Relaxed structures: F-43m InP(110) on Fm-3m RbH(110)

1 cell of InP(110) on 1 of RbH(110), with [1-10] along [1-10]; the film is strained by +1.3% and +1.3% in the plane and −0.8% along its normal. The learned potential PET-MAD placed the film on the substrate, for up to three pairs of terminations. DFT then relaxed up to 6 Å on each side of the interface, with the rest of the substrate held and the rest of the film rigid, and the same atoms of each slab alone.

The interface (9 H, 11 In, 11 P and 9 Rb atoms), relaxed in r2SCAN+rVV10:
40
Lattice="4.2148 0 0 0 5.9607 0 0 0 53.76" pbc="T T F"
Rb 4.213 5.96 7.292
H 0.003 2.979 7.466
H 2.1 5.958 9.271
Rb 2.116 2.987 9.386
H 4.214 2.976 11.54
Rb 4.199 5.96 11.466
H 2.107 0 13.582
Rb 2.107 2.98 13.582
Rb 0 0 15.689
H 0 2.98 15.689
H 2.107 0 17.797
Rb 2.107 2.98 17.797
Rb 0.001 0.006 19.788
H 0.002 2.986 19.988
H 2.109 5.942 21.711
Rb 2.11 2.953 22.136
Rb 0.001 5.817 23.633
H 0.001 2.381 24.059
P 2.107 4.377 25.621
In 0 2.97 25.838
P 4.213 1.278 27.72
In 2.105 5.769 27.721
In 4.21 2.806 29.787
P 2.102 4.274 29.793
P 4.209 1.294 31.85
In 2.1 5.783 31.85
In 4.208 2.803 33.914
P 2.102 4.274 33.914
P 4.209 1.294 35.978
In 2.1 5.783 35.978
In 4.208 2.803 38.042
P 2.102 4.274 38.043
P 4.209 1.294 40.107
In 2.1 5.783 40.107
In 4.213 2.825 42.134
P 2.107 4.305 42.194
P 0.006 1.298 44.216
In 2.113 5.803 44.305
In 0.001 3.221 45.844
P 2.11 4.44 46.491

The strained slab of F-43m InP(110) alone (11 In and 11 P atoms), relaxed in r2SCAN+rVV10:
22
Lattice="4.2148 0 0 0 5.9607 0 0 0 34.56" pbc="T T F"
P 2.098 4.444 6.751
In 4.206 3.223 7.408
In 2.099 5.787 8.938
P 4.206 1.293 9.038
In 4.204 2.82 11.115
P 2.097 4.3 11.064
P 4.202 1.29 13.152
In 2.093 5.78 13.151
In 4.2 2.799 15.216
P 2.094 4.271 15.216
P 4.202 1.29 17.28
In 2.093 5.78 17.28
In 4.2 2.799 19.344
P 2.094 4.271 19.344
P 4.202 1.29 21.409
In 2.093 5.78 21.408
In 4.206 2.821 23.436
P 2.1 4.301 23.496
P 4.213 1.295 25.517
In 2.106 5.8 25.606
In 4.208 3.218 27.145
P 2.103 4.437 27.792
